Relaxed point defects in As3SbIn4 (Pmn21)

Each is one defect in a periodic cell, named by the atoms that it adds and removes. Nearby atoms may have rearranged, and its site needn't be the most stable one. Unless it was free, the lattice is the bulk crystal's, which may come from another functional.

One interstitial In atom (As18In25Sb6, charge +3), loosely relaxed in r2SCAN:
49
Lattice="0 7.5973 -7.2176 8.7764 0 -7.2176 -8.7764 -7.5973 -7.2176" pbc="T T T"
Sb 0.017 -1.252 -18.053
As 2.19 2.53 -18.05
In -2.368 -2.68 -17.155
In -0.07 1.436 -17.032
As -1.958 -2.637 -14.546
As 2.287 -2.332 -14.489
As 0.027 -6.236 -14.44
Sb -4.454 1.235 -14.355
Sb 4.382 1.335 -14.396
As -0.033 1.352 -14.408
As 6.566 5.072 -14.445
In -4.112 -1.562 -13.611
In 0.06 -1.162 -13.647
In 2.027 -4.715 -13.536
In 2.077 2.633 -13.453
In -2.116 -5.075 -13.445
In -2.124 2.607 -13.418
In -6.437 0.045 -12.227
As -4.341 -1.283 -10.906
As 6.57 2.48 -10.869
As -6.575 -5.086 -10.839
As -2.277 -5.085 -10.794
Sb -0.009 -1.286 -10.841
As 4.401 -1.325 -10.827
As 2.203 2.508 -10.818
As -2.15 2.56 -10.794
As 4.365 6.266 -10.816
In 4.377 1.206 -10.053
In -4.468 -6.426 -9.999
In -4.288 1.286 -9.952
In -6.448 -2.651 -9.891
In 0.018 1.361 -9.863
In -2.266 5.028 -9.875
In 2.259 4.963 -9.866
In -2.236 -2.643 -9.812
In 2.291 -2.535 -9.831
As -2.143 -2.538 -7.189
As 2.203 -2.52 -7.198
As 0.016 1.311 -7.227
Sb 4.381 1.282 -7.242
As 2.28 5.063 -7.202
In -0.014 6.358 -6.548
In 0.035 -1.199 -6.405
In -2.052 2.614 -6.284
In 2.108 2.593 -6.267
In -4.267 -1.308 -6.248
In 4.386 -1.34 -6.25
Sb 0.022 -1.246 -3.589
In -0.013 1.406 -2.659

One interstitial In atom (As18In25Sb6, charge -1), relaxed in r2SCAN:
49
Lattice="0 7.5973 -7.2176 8.7764 0 -7.2176 -8.7764 -7.5973 -7.2176" pbc="T T T"
Sb -0.031 -1.309 -18.062
As 2.118 2.501 -18.046
In -0.109 1.341 -17.17
In -2.317 -2.584 -17.077
As -0.166 -6.326 -14.464
As 0.091 1.296 -14.52
Sb 4.39 1.4 -14.493
As -2.21 -2.514 -14.43
As 2.147 -2.523 -14.397
Sb -4.398 1.234 -14.384
As 6.561 5.099 -14.442
In -0.027 -1.221 -13.664
In 1.931 -5.093 -13.581
In -4.42 -1.432 -13.46
In -1.957 2.507 -13.521
In 2.099 2.663 -13.502
In -2.176 -4.965 -13.441
As 2.193 2.539 -10.851
As -6.604 -5.063 -10.75
As -2.28 -5.063 -10.794
As -4.407 -1.38 -10.794
Sb -0.048 -1.247 -10.824
As 4.371 -1.232 -10.806
As -2.166 2.513 -10.788
As 6.554 2.56 -10.834
As 4.365 6.26 -10.826
In -4.426 1.165 -10.109
In -4.443 -6.407 -10.027
In 4.371 1.31 -10.014
In 2.219 -2.555 -9.87
In 2.262 4.99 -9.863
In -2.267 5.065 -9.862
In -6.541 -2.584 -9.821
In -2.294 -2.597 -9.808
In 0.044 1.395 -9.835
As -2.17 -2.516 -7.163
As 2.193 -2.472 -7.232
Sb 4.33 1.315 -7.175
As -0.005 1.355 -7.179
As 2.148 5.065 -7.214
In 0.007 -1.19 -6.45
In -0.029 6.348 -6.45
In 4.387 -1.347 -6.269
In -4.401 -1.205 -6.339
In -2.096 2.644 -6.264
In 2.066 2.625 -6.185
In -4.417 -3.845 -5.002
Sb 0.021 -1.247 -3.612
In -0.059 1.401 -2.686

One interstitial In atom (As18In25Sb6, charge -3), relaxed in r2SCAN:
49
Lattice="0 7.5973 -7.2176 8.7764 0 -7.2176 -8.7764 -7.5973 -7.2176" pbc="T T T"
As 2.018 2.461 -18.193
Sb 0.015 -1.335 -18.056
In -0.078 1.284 -17.105
In -2.234 -2.616 -17.014
Sb 4.254 1.827 -14.896
As -0.271 -6.298 -14.535
As 6.502 5.22 -14.451
As -2.122 -2.521 -14.367
As 2.229 -2.496 -14.416
Sb -4.43 1.217 -14.365
As 0.108 1.242 -14.438
In 1.858 -5.094 -13.688
In -4.402 -1.48 -13.497
In -1.973 2.516 -13.536
In -2.229 -4.977 -13.361
In 0.071 -1.266 -13.423
In 2.037 2.728 -13.392
As 4.37 -1.182 -10.935
As 6.473 2.582 -10.897
As -6.639 -5.091 -10.754
As -4.305 -1.497 -10.834
As -2.212 2.491 -10.837
As 2.119 2.51 -10.764
As -2.266 -5.092 -10.712
As 4.419 6.24 -10.737
Sb 0.402 -1.503 -10.601
In -4.518 1.094 -10.532
In -4.463 -6.41 -9.997
In 4.339 1.289 -10.001
In -0.062 1.208 -9.925
In 2.272 4.982 -9.851
In -2.324 5.057 -9.896
In -6.472 -2.611 -9.833
In -2.081 -2.558 -9.84
In 3.227 -3.211 -9.334
As -2.284 -2.495 -7.181
As -0.126 1.394 -7.219
As 2.106 5.075 -7.202
As 2.011 -2.386 -7.083
Sb 4.273 1.315 -7.14
In -4.36 -0.77 -6.469
In -0.182 -1.115 -6.36
In -0.065 6.405 -6.444
In -2.21 2.737 -6.35
In 4.279 -1.352 -6.174
In 1.972 2.614 -6.202
In -4.509 -3.618 -5.193
Sb 0.009 -1.254 -3.562
In -0.142 1.411 -2.759

One interstitial In atom (As18In25Sb6, charge -2, atomic moments summing to 0.5 μB), loosely relaxed in r2SCAN:
49
Lattice="0 7.5973 -7.2176 8.7764 0 -7.2176 -8.7764 -7.5973 -7.2176" pbc="T T T"
As 2.066 2.445 -18.203
Sb 0.009 -1.326 -18.06
In -0.067 1.3 -17.123
In -2.243 -2.607 -17.026
Sb 4.256 1.816 -14.824
As -0.248 -6.29 -14.526
As 0.098 1.251 -14.458
As -2.139 -2.512 -14.378
As 2.211 -2.49 -14.415
Sb -4.43 1.226 -14.413
As 6.509 5.207 -14.441
In 1.881 -5.093 -13.691
In -1.986 2.52 -13.56
In -4.406 -1.456 -13.493
In -2.226 -4.97 -13.383
In 0.045 -1.253 -13.428
In 2.002 2.745 -13.381
As 4.378 -1.202 -10.925
As -2.211 2.483 -10.864
As 6.483 2.579 -10.884
As -6.639 -5.086 -10.774
As -4.315 -1.485 -10.84
As 2.113 2.509 -10.763
As 4.409 6.242 -10.755
As -2.259 -5.084 -10.743
Sb 0.393 -1.494 -10.623
In -4.497 1.085 -10.394
In -4.456 -6.406 -10.023
In 4.34 1.282 -10.013
In -2.088 -2.555 -9.856
In -0.064 1.208 -9.899
In -2.322 5.037 -9.879
In 2.266 4.985 -9.854
In -6.485 -2.608 -9.834
In 3.238 -3.222 -9.315
As -2.295 -2.494 -7.197
Sb 4.282 1.308 -7.162
As -0.121 1.388 -7.214
As 2.117 5.079 -7.202
As 2.001 -2.38 -7.09
In -4.38 -0.796 -6.45
In -0.195 -1.125 -6.352
In -0.056 6.404 -6.444
In -2.186 2.733 -6.327
In 4.275 -1.355 -6.184
In 1.986 2.612 -6.215
In -4.508 -3.63 -5.175
Sb -0.003 -1.26 -3.562
In -0.131 1.408 -2.736

One interstitial Sb atom (As18In24Sb7, charge +1), loosely relaxed in r2SCAN:
49
Lattice="0 7.5973 -7.2176 8.7764 0 -7.2176 -8.7764 -7.5973 -7.2176" pbc="T T T"
Sb 0.08 -1.321 -18.077
In -2.212 -2.646 -17.054
In -0.181 1.309 -17.057
As -0.155 -6.315 -14.586
As 2.275 -2.269 -14.576
Sb 4.383 1.284 -14.469
As -2.039 -2.597 -14.415
As -0.036 1.333 -14.43
As 6.663 5.096 -14.411
Sb -4.432 1.321 -14.257
In 1.797 -4.707 -13.938
In 0.037 -1.178 -13.577
In -4.229 -1.488 -13.478
In 2.091 2.595 -13.5
In -2.162 -5.065 -13.4
In -2.074 2.654 -13.394
In 4.462 6.198 -13.428
Sb -6.204 0.872 -11.816
As 1.278 -4.484 -11.256
As 2.227 2.488 -10.854
As 6.486 2.53 -10.909
As -6.678 -5.106 -10.792
As -4.106 -1.564 -10.826
Sb 0.054 -1.264 -10.768
As 4.496 -1.342 -10.845
As -2.1 2.54 -10.772
As 4.438 6.207 -10.763
As -2.387 -5.26 -10.745
In -4.612 -6.486 -9.953
In -6.359 -2.607 -9.984
In -4.078 0.998 -10.016
In 4.372 1.188 -10.038
In -2.091 -2.817 -9.82
In 2.401 -2.548 -9.84
In 0.059 1.372 -9.834
In 2.338 4.924 -9.844
In -2.213 5.01 -9.827
As -2.075 -2.522 -7.196
As 2.269 -2.537 -7.199
Sb 4.362 1.231 -7.215
As 0.014 1.325 -7.196
As 2.283 5.05 -7.19
In 0.108 6.388 -6.463
In 0.097 -1.211 -6.423
In -4.25 -1.357 -6.271
In -2.11 2.607 -6.327
In 2.118 2.578 -6.231
Sb 0.082 -1.331 -3.617
In -0.161 1.334 -2.785

One interstitial Sb atom (As18In24Sb7, charge +3), relaxed in r2SCAN:
49
Lattice="0 7.5973 -7.2176 8.7764 0 -7.2176 -8.7764 -7.5973 -7.2176" pbc="T T T"
Sb -0.04 -1.282 -17.991
As 2.202 2.537 -18.005
In 0.052 1.364 -17.051
In -2.39 -2.467 -17.028
As 0.012 -6.31 -14.51
Sb 4.329 1.257 -14.452
As 2.155 -2.468 -14.363
As -2.156 -2.436 -14.415
Sb -4.369 1.321 -14.39
As -0.049 1.36 -14.424
As 6.488 5.1 -14.362
In 0.007 -1.136 -13.565
In -2.16 -4.878 -13.503
In 2.078 2.626 -13.523
In 2.063 -4.906 -13.409
In -4.345 -1.373 -13.388
In -2.009 2.748 -13.383
As -2.012 -4.952 -10.884
As 2.099 2.368 -10.881
As 6.235 2.695 -10.895
As -4.441 -1.374 -10.764
As 4.37 -1.337 -10.796
Sb 0.009 -1.233 -10.767
As -2.274 2.531 -10.764
As -6.644 -5.131 -10.673
As 4.249 6.39 -10.718
In -4.127 -6.181 -10.076
In -4.448 1.178 -10.032
In 4.267 1.156 -9.995
In 2.235 4.729 -9.89
In -6.558 -2.604 -9.767
In 2.263 -2.591 -9.827
In -2.269 -2.509 -9.824
In -0.114 1.383 -9.802
In -2.372 4.992 -9.779
Sb -6.675 -7.494 -8.805
As 2.158 -2.489 -7.177
As -2.191 -2.432 -7.172
Sb 4.387 1.308 -7.185
As -0.036 1.393 -7.151
As 2.164 5.17 -7.204
In 0.012 -1.157 -6.409
In -2.201 2.609 -6.308
In -0.132 6.346 -6.337
In -4.409 -1.355 -6.218
In 4.305 -1.331 -6.181
In 2.095 2.566 -6.171
Sb -0.054 -1.258 -3.542
In -0.446 1.533 -2.772

One interstitial Sb atom (As18In24Sb7, charge -1), loosely relaxed in r2SCAN:
49
Lattice="0 7.5973 -7.2176 8.7764 0 -7.2176 -8.7764 -7.5973 -7.2176" pbc="T T T"
Sb -0.058 -1.248 -17.974
As 2.266 2.51 -18.047
In 0.091 1.385 -17.011
As -3.442 -3.135 -15.095
Sb -0.819 -3.232 -14.841
Sb 4.46 1.173 -14.452
As 0.177 -6.574 -14.387
Sb -4.258 1.245 -14.401
As 0.169 1.394 -14.371
As 6.534 4.936 -14.404
As 2.399 -2.552 -14.299
In -4.428 -1.39 -13.473
In 0.22 -1.077 -13.526
In -1.979 2.601 -13.451
In 2.286 2.615 -13.417
In -1.762 -5.216 -13.176
As 4.054 6.441 -11.102
As 6.59 2.61 -10.931
As -4.396 -1.333 -10.816
Sb 0.004 -1.225 -10.759
As -2.136 2.541 -10.798
As 2.282 2.572 -10.774
As -6.567 -5.003 -10.748
As 4.414 -1.27 -10.742
As -2.164 -5.104 -10.609
In 6.167 5.203 -10.253
In -4.326 1.207 -10.052
In -4.44 -6.379 -9.992
In 4.488 1.304 -9.979
In 2.285 -2.608 -9.918
In -2.287 -2.57 -9.832
In 0.079 1.421 -9.829
In -2.265 5.019 -9.83
In 2.21 5.04 -9.798
In -6.518 -2.557 -9.744
As 2.192 -2.589 -7.279
As -2.049 -2.531 -7.186
As 0.158 1.275 -7.191
Sb 4.608 1.355 -7.163
As 2.127 5.009 -7.152
In 4.34 -1.331 -6.504
In 0.11 -1.248 -6.361
In -0.053 6.158 -6.362
In -6.595 -5.089 -6.269
In -2.021 2.45 -6.32
In -4.203 -1.435 -6.158
In 2.241 2.561 -6.2
Sb -0.037 -1.165 -3.549
In -0.046 1.555 -2.546

One interstitial Sb atom (As18In24Sb7, charge -3), relaxed in r2SCAN:
49
Lattice="0 7.5973 -7.2176 8.7764 0 -7.2176 -8.7764 -7.5973 -7.2176" pbc="T T T"
Sb -0.01 -1.306 -18.066
As 2.247 2.457 -18.024
In -0.045 1.379 -17.151
In -2.322 -2.576 -17.092
Sb -5.673 -0.162 -14.636
As -1.982 -2.521 -14.476
As 0.022 1.436 -14.488
As 6.427 5.029 -14.463
As -0.163 -6.291 -14.423
As 2.15 -2.593 -14.328
Sb 4.346 1.224 -14.335
In 0.146 -1.098 -13.74
In -2.141 -4.941 -13.462
In 2.088 2.67 -13.48
In -2.272 1.695 -13.206
In -3.478 -0.841 -13.105
Sb -0.07 -1.285 -10.88
As 4.311 6.19 -10.87
As -6.614 -5.123 -10.788
As -2.254 -5.095 -10.849
As 4.345 -1.336 -10.845
As 2.15 2.506 -10.837
As 6.525 2.518 -10.813
As -4.376 -1.406 -10.672
As -2.245 2.53 -10.715
In 4.329 1.201 -10.042
In -4.461 -6.517 -9.938
In 2.217 -2.615 -9.93
In -4.375 1.141 -9.912
In -0.052 1.348 -9.853
In -2.301 5.043 -9.901
In -6.524 -2.666 -9.763
In 2.149 4.96 -9.828
In -2.29 -2.649 -9.679
Sb -4.174 -4.822 -7.682
As 2.123 -2.473 -7.265
Sb 4.342 1.319 -7.209
As -0.023 1.383 -7.205
As 1.901 5.004 -7.217
As -2.082 -2.729 -7.049
In -0.079 -1.144 -6.501
In -0.223 6.345 -6.456
In -4.312 -1.494 -6.306
In 4.303 -1.365 -6.298
In -6.63 -5.275 -6.228
In -2.154 2.585 -6.248
In 2.053 2.594 -6.195
Sb -0.023 -1.234 -3.662
In -0.051 1.373 -2.621

One interstitial Sb atom (As18In24Sb7, charge +2, atomic moments summing to 0.5 μB), loosely relaxed in r2SCAN:
49
Lattice="0 7.5973 -7.2176 8.7764 0 -7.2176 -8.7764 -7.5973 -7.2176" pbc="T T T"
Sb -0.051 -1.258 -17.981
As 2.196 2.556 -17.996
In -2.415 -2.455 -17.05
In 0.018 1.395 -17.064
Sb -6.661 0.064 -15.973
As 0.024 -6.308 -14.476
Sb 4.341 1.264 -14.454
As -2.175 -2.477 -14.43
As 2.16 -2.47 -14.382
Sb -4.36 1.302 -14.362
As -0.055 1.346 -14.43
As 6.51 5.09 -14.365
In -0.015 -1.165 -13.592
In -2.163 -4.946 -13.523
In 2.073 2.606 -13.521
In 2.08 -4.906 -13.405
In -4.375 -1.412 -13.419
In -2.028 2.721 -13.392
As -2.057 -4.948 -10.889
As 2.1 2.381 -10.876
As 6.265 2.694 -10.892
As -4.431 -1.341 -10.787
As 4.375 -1.328 -10.795
Sb -0.005 -1.242 -10.786
As -2.263 2.556 -10.765
As -6.622 -5.087 -10.693
As 4.223 6.402 -10.727
In -4.178 -6.17 -10.05
In -4.437 1.201 -10.041
In 4.283 1.174 -9.993
In 2.21 4.746 -9.871
In -6.545 -2.589 -9.803
In 2.261 -2.573 -9.817
In -2.284 -2.509 -9.825
In -0.115 1.374 -9.806
In -2.336 5.024 -9.785
As -2.194 -2.451 -7.169
As 2.157 -2.501 -7.164
Sb 4.347 1.287 -7.186
As -0.022 1.36 -7.158
As 2.143 5.077 -7.191
In 0.008 -1.167 -6.402
In -2.171 2.597 -6.305
In -0.104 6.332 -6.33
In -4.408 -1.353 -6.22
In 4.323 -1.341 -6.189
In 2.075 2.593 -6.143
Sb -0.036 -1.196 -3.529
In -0.357 1.624 -2.738

One interstitial Sb atom (As18In24Sb7, charge -2, atomic moments summing to 0.5 μB), relaxed in r2SCAN:
49
Lattice="0 7.5973 -7.2176 8.7764 0 -7.2176 -8.7764 -7.5973 -7.2176" pbc="T T T"
Sb -0.023 -1.317 -18.06
As 2.249 2.461 -18.013
In -2.317 -2.6 -17.076
In -0.02 1.35 -17.127
Sb -5.651 -0.057 -14.777
As -2.046 -2.539 -14.451
As 0.037 1.341 -14.474
As -0.131 -6.297 -14.381
As 2.202 -2.57 -14.368
As 6.436 5.035 -14.445
Sb 4.359 1.238 -14.325
In 0.112 -1.193 -13.675
In 2.073 2.636 -13.47
In -2.168 -4.967 -13.446
In -2.252 1.718 -13.216
In -3.526 -0.794 -13.132
As 4.309 6.164 -10.851
As -6.621 -5.108 -10.838
As -2.208 -5.072 -10.821
Sb -0.062 -1.289 -10.839
As 4.338 -1.337 -10.821
As 2.154 2.489 -10.83
As 6.543 2.504 -10.785
As -4.384 -1.385 -10.693
As -2.246 2.539 -10.724
In -4.432 -6.48 -10.111
In 4.338 1.199 -10.021
In 2.221 -2.621 -9.899
In -4.364 1.151 -9.9
In -0.058 1.362 -9.852
In -2.307 5.046 -9.883
In -6.518 -2.662 -9.81
In 2.12 4.942 -9.845
In -2.302 -2.607 -9.676
Sb -4.196 -4.857 -7.737
As 2.108 -2.507 -7.24
Sb 4.326 1.292 -7.191
As -0.04 1.367 -7.21
As 1.963 5.045 -7.226
As -2.102 -2.745 -7.048
In -0.09 -1.158 -6.501
In -0.195 6.315 -6.45
In -4.287 -1.458 -6.269
In 4.285 -1.392 -6.28
In -6.678 -5.155 -6.219
In -2.142 2.596 -6.224
In 2.031 2.613 -6.244
Sb -0.038 -1.23 -3.659
In -0.023 1.367 -2.596

One interstitial As atom (As19In24Sb6, charge +1), loosely relaxed in r2SCAN:
49
Lattice="0 7.5973 -7.2176 8.7764 0 -7.2176 -8.7764 -7.5973 -7.2176" pbc="T T T"
Sb 0.093 -1.3 -18.081
In -2.192 -2.633 -17.08
In -0.169 1.311 -17.092
As -0.2 -6.33 -14.568
As 2.273 -2.31 -14.554
As -0.063 1.331 -14.453
Sb 4.35 1.283 -14.535
As -2.042 -2.604 -14.428
As 6.666 5.097 -14.403
Sb -4.475 1.326 -14.166
In 1.695 -4.715 -13.851
In 0.039 -1.177 -13.601
In -4.232 -1.487 -13.485
In 2.071 2.585 -13.518
In -2.213 -5.061 -13.394
In -2.085 2.656 -13.391
In 4.464 6.207 -13.417
As -6.051 0.959 -11.851
As 1.476 -4.63 -11.182
As 2.229 2.48 -10.87
As 6.49 2.536 -10.923
As -6.681 -5.093 -10.783
As -4.134 -1.572 -10.84
Sb 0.068 -1.304 -10.788
As 4.51 -1.335 -10.85
As -2.081 2.537 -10.771
As -2.392 -5.232 -10.727
As 4.441 6.223 -10.748
In -4.079 0.987 -10.098
In -6.378 -2.593 -9.963
In 4.382 1.197 -10.046
In -4.622 -6.47 -9.919
In 2.339 4.918 -9.852
In -2.106 -2.791 -9.811
In 2.421 -2.535 -9.832
In 0.073 1.339 -9.846
In -2.203 5.011 -9.821
As -2.08 -2.517 -7.19
As 2.272 -2.534 -7.191
Sb 4.327 1.231 -7.222
As 0.001 1.322 -7.205
As 2.283 5.05 -7.199
In 0.119 6.385 -6.452
In 0.097 -1.206 -6.419
In -4.26 -1.344 -6.28
In -2.14 2.595 -6.349
In 2.096 2.586 -6.226
Sb 0.088 -1.32 -3.612
In -0.156 1.346 -2.776

One interstitial As atom (As19In24Sb6, charge +3), loosely relaxed in r2SCAN:
49
Lattice="0 7.5973 -7.2176 8.7764 0 -7.2176 -8.7764 -7.5973 -7.2176" pbc="T T T"
Sb 0.039 -1.242 -18.081
As 2.178 2.442 -18.106
In -0.146 1.454 -17.063
As -2.106 -2.565 -14.485
As 2.193 -2.423 -14.462
As -0.029 1.366 -14.451
As 6.556 5.04 -14.456
As 0.002 -6.278 -14.42
Sb -4.42 1.275 -14.381
Sb 4.37 1.294 -14.36
In -0.006 -1.158 -13.718
In 2.063 -4.867 -13.576
In -4.316 -1.469 -13.616
In -2.122 -5.04 -13.509
In -2.13 2.604 -13.476
In 2.072 2.625 -13.483
As -6.435 0.039 -11.807
As -6.588 -5.129 -10.857
As -2.326 -5.075 -10.86
Sb -0.048 -1.285 -10.902
As -4.444 -1.227 -10.895
As 2.22 2.501 -10.85
As 6.588 2.459 -10.861
As 4.393 6.264 -10.854
As 4.417 -1.359 -10.843
As -2.103 2.55 -10.847
In 4.377 1.193 -10.057
In -4.464 -6.432 -9.988
In -6.466 -2.725 -9.851
In -4.225 1.357 -9.905
In 0.049 1.361 -9.859
In 6.352 4.867 -9.869
In -2.236 5.011 -9.88
In 2.287 4.955 -9.88
In -2.163 -2.702 -9.759
In 2.271 -2.428 -9.802
As -2.187 -2.508 -7.163
As 2.167 -2.51 -7.192
As 0.01 1.314 -7.233
Sb 4.385 1.257 -7.249
As 2.174 5.048 -7.217
In -0.059 6.34 -6.522
In 0.003 -1.184 -6.401
In -4.38 -1.36 -6.26
In 4.398 -1.378 -6.289
In -2.07 2.587 -6.284
In 2.115 2.573 -6.291
Sb 0.039 -1.258 -3.598
In -0.006 1.377 -2.628

One interstitial As atom (As19In24Sb6, charge -1), relaxed in r2SCAN:
49
Lattice="0 7.5973 -7.2176 8.7764 0 -7.2176 -8.7764 -7.5973 -7.2176" pbc="T T T"
Sb 0.082 -1.313 -17.987
As 2.071 2.638 -17.799
In -2.234 -2.634 -17.119
In -0.075 1.352 -17.006
Sb 4.385 1.177 -14.665
As -0.156 -6.337 -14.497
As -2.198 -2.459 -14.466
As 0.087 1.306 -14.372
As 6.59 5.031 -14.403
As 2.103 -2.633 -14.27
In -0.014 -1.213 -13.551
In -2.139 -4.937 -13.531
In 2.232 2.574 -13.536
In 4.428 6.222 -13.46
In -1.858 2.704 -13.401
In -4.471 -1.727 -13.349
In 1.722 -5.062 -13.197
As -5.09 0.775 -13.097
As -2.185 -5.102 -10.898
As 2.227 2.471 -10.866
As 6.556 2.485 -10.856
As -6.561 -5.177 -10.821
As 4.353 -1.328 -10.8
As -2.18 2.545 -10.797
As 4.395 6.158 -10.813
As -4.412 -1.559 -10.674
Sb -0.115 -1.257 -10.747
In -4.452 1.154 -10.447
In -4.321 -6.516 -10.12
In 4.385 1.201 -9.999
In -0.005 1.401 -9.864
In 2.251 4.918 -9.882
In 2.197 -2.478 -9.768
In -2.322 5.005 -9.842
In -6.502 -2.784 -9.695
In -2.297 -2.717 -9.709
Sb -4.168 -5.226 -7.685
Sb 4.345 1.29 -7.179
As -0.022 1.365 -7.217
As 2.096 4.999 -7.242
As 2.204 -2.482 -7.132
As -2.062 -2.414 -7.092
In 0.073 -1.108 -6.376
In -0.018 6.361 -6.375
In -4.404 -1.41 -6.254
In -2.208 2.52 -6.303
In 2.04 2.582 -6.226
Sb -0.007 -1.304 -3.571
In -0.016 1.353 -2.708

One interstitial As atom (As19In24Sb6, charge -3), loosely relaxed in r2SCAN:
49
Lattice="0 7.5973 -7.2176 8.7764 0 -7.2176 -8.7764 -7.5973 -7.2176" pbc="T T T"
Sb 0.045 -1.36 -18.161
As 2.199 2.418 -17.856
In -2.192 -2.622 -17.017
In 0.014 1.189 -16.965
As 2.432 -1.3 -15.173
As 0.802 -3.081 -14.829
Sb -4.478 1.357 -14.49
As 6.448 5.017 -14.464
As -2.589 -2.615 -14.402
As 0.121 -6.216 -14.314
Sb 4.504 0.968 -14.276
As -0.018 1.139 -14.304
In -4.716 -1.32 -13.716
In 8.491 6.455 -13.707
In -2.092 -5.074 -13.455
In 2.204 2.396 -13.477
In -2.081 2.497 -13.49
In -0.472 -1.347 -13.393
In 4.288 6.135 -13.425
In 2.334 -4.556 -13.235
As -4.028 -1.173 -11.146
As -2.139 -5.147 -10.788
As -6.518 -5.047 -10.838
As 4.33 -1.314 -10.837
As -2.203 2.544 -10.819
As 2.216 2.488 -10.793
As 6.6 2.527 -10.8
As 4.408 6.221 -10.773
Sb 0.045 -1.311 -10.653
In -6.13 -2.471 -10.254
In -4.369 -6.402 -10.074
In 4.421 1.201 -9.973
In -4.341 1.182 -9.879
In -2.329 5.037 -9.909
In 2.226 4.982 -9.887
In -2.264 -2.674 -9.806
In -0.025 1.401 -9.834
In 2.355 -2.686 -9.743
As -2.196 -2.596 -7.159
As -0.015 1.314 -7.181
As 1.877 5.032 -7.249
As 2.109 -2.651 -7.104
Sb 4.371 1.204 -7.147
In -0.055 -1.242 -6.401
In -2.159 2.583 -6.259
In 2.093 2.588 -6.255
In -4.663 -2.268 -6.145
Sb -0.017 -1.178 -3.572
In 0.029 1.5 -2.513

One interstitial As atom (As19In24Sb6, charge +2, atomic moments summing to 0.5 μB), loosely relaxed in r2SCAN:
49
Lattice="0 7.5973 -7.2176 8.7764 0 -7.2176 -8.7764 -7.5973 -7.2176" pbc="T T T"
As 2.203 2.507 -18.081
Sb -0.075 -1.308 -18.033
In -0.123 1.441 -17.059
As -2.155 -2.543 -14.474
Sb -4.371 1.283 -14.45
As 6.578 5.062 -14.454
As 0.011 -6.27 -14.44
As 2.199 -2.48 -14.437
As 0.01 1.346 -14.443
Sb 4.389 1.282 -14.385
In -0.004 -1.196 -13.722
In -4.357 -1.398 -13.577
In -2.101 -5.014 -13.528
In -2.099 2.6 -13.502
In 2.104 2.629 -13.489
As -6.522 -0.047 -11.482
As -6.573 -5.107 -10.877
As -2.288 -5.087 -10.883
Sb -0.073 -1.283 -10.898
As -4.343 -1.242 -10.865
As 2.223 2.507 -10.85
As 6.584 2.461 -10.87
As -2.104 2.585 -10.864
As 4.363 6.259 -10.864
As 4.389 -1.35 -10.836
In 4.38 1.192 -10.057
In -4.432 -6.419 -10.035
In -4.22 1.358 -9.937
In 0.032 1.371 -9.889
In 6.298 4.846 -9.852
In -2.257 5.038 -9.879
In 2.252 4.971 -9.886
In -6.458 -2.707 -9.831
In -2.214 -2.695 -9.79
In 2.241 -2.49 -9.845
As 0.011 1.327 -7.253
As -2.175 -2.512 -7.183
As 2.17 -2.508 -7.218
Sb 4.396 1.261 -7.246
As 2.178 5.069 -7.227
In -0.024 6.373 -6.481
In 0.008 -1.18 -6.43
In -6.662 -4.963 -6.335
In -4.374 -1.376 -6.259
In 4.396 -1.387 -6.3
In -2.076 2.601 -6.296
In 2.118 2.594 -6.313
Sb 0.014 -1.243 -3.622
In 0.006 1.392 -2.648

One interstitial As atom (As19In24Sb6, charge -2, atomic moments summing to 0.5 μB), loosely relaxed in r2SCAN:
49
Lattice="0 7.5973 -7.2176 8.7764 0 -7.2176 -8.7764 -7.5973 -7.2176" pbc="T T T"
Sb 0.057 -1.355 -18.115
As 2.216 2.438 -17.868
In -2.215 -2.622 -17.034
In -0.009 1.23 -17.005
As 2.455 -1.344 -15.135
As 0.822 -3.13 -14.812
Sb -4.466 1.414 -14.473
As -2.605 -2.594 -14.419
As 6.451 5.012 -14.429
As 0.047 -6.255 -14.314
Sb 4.499 1.003 -14.293
As -0.018 1.128 -14.337
In -4.71 -1.276 -13.71
In 8.517 6.415 -13.67
In -2.149 -5.055 -13.469
In 2.18 2.392 -13.479
In -2.05 2.495 -13.46
In -0.472 -1.36 -13.424
In 4.28 6.136 -13.419
In 2.193 -4.71 -13.266
As -4.047 -1.178 -11.14
As -2.167 -5.134 -10.804
As -6.534 -5.05 -10.844
As 4.357 -1.359 -10.802
As -2.188 2.538 -10.799
As 2.21 2.49 -10.804
As 6.591 2.517 -10.795
As 4.403 6.235 -10.769
Sb 0.045 -1.306 -10.681
In -6.131 -2.488 -10.238
In -4.393 -6.389 -10.066
In 4.403 1.193 -10.01
In -4.329 1.177 -9.898
In -2.289 5.018 -9.867
In 2.235 4.984 -9.884
In -2.26 -2.663 -9.825
In -0.013 1.388 -9.827
In 2.328 -2.674 -9.744
As -2.137 -2.615 -7.175
Sb 4.351 1.188 -7.184
As -0.01 1.31 -7.18
As 1.906 5.044 -7.243
As 2.109 -2.66 -7.106
In -0.032 -1.232 -6.38
In 2.099 2.587 -6.265
In -4.53 -2.058 -6.167
In -2.14 2.572 -6.245
Sb -0.01 -1.177 -3.557
In 0.021 1.498 -2.514
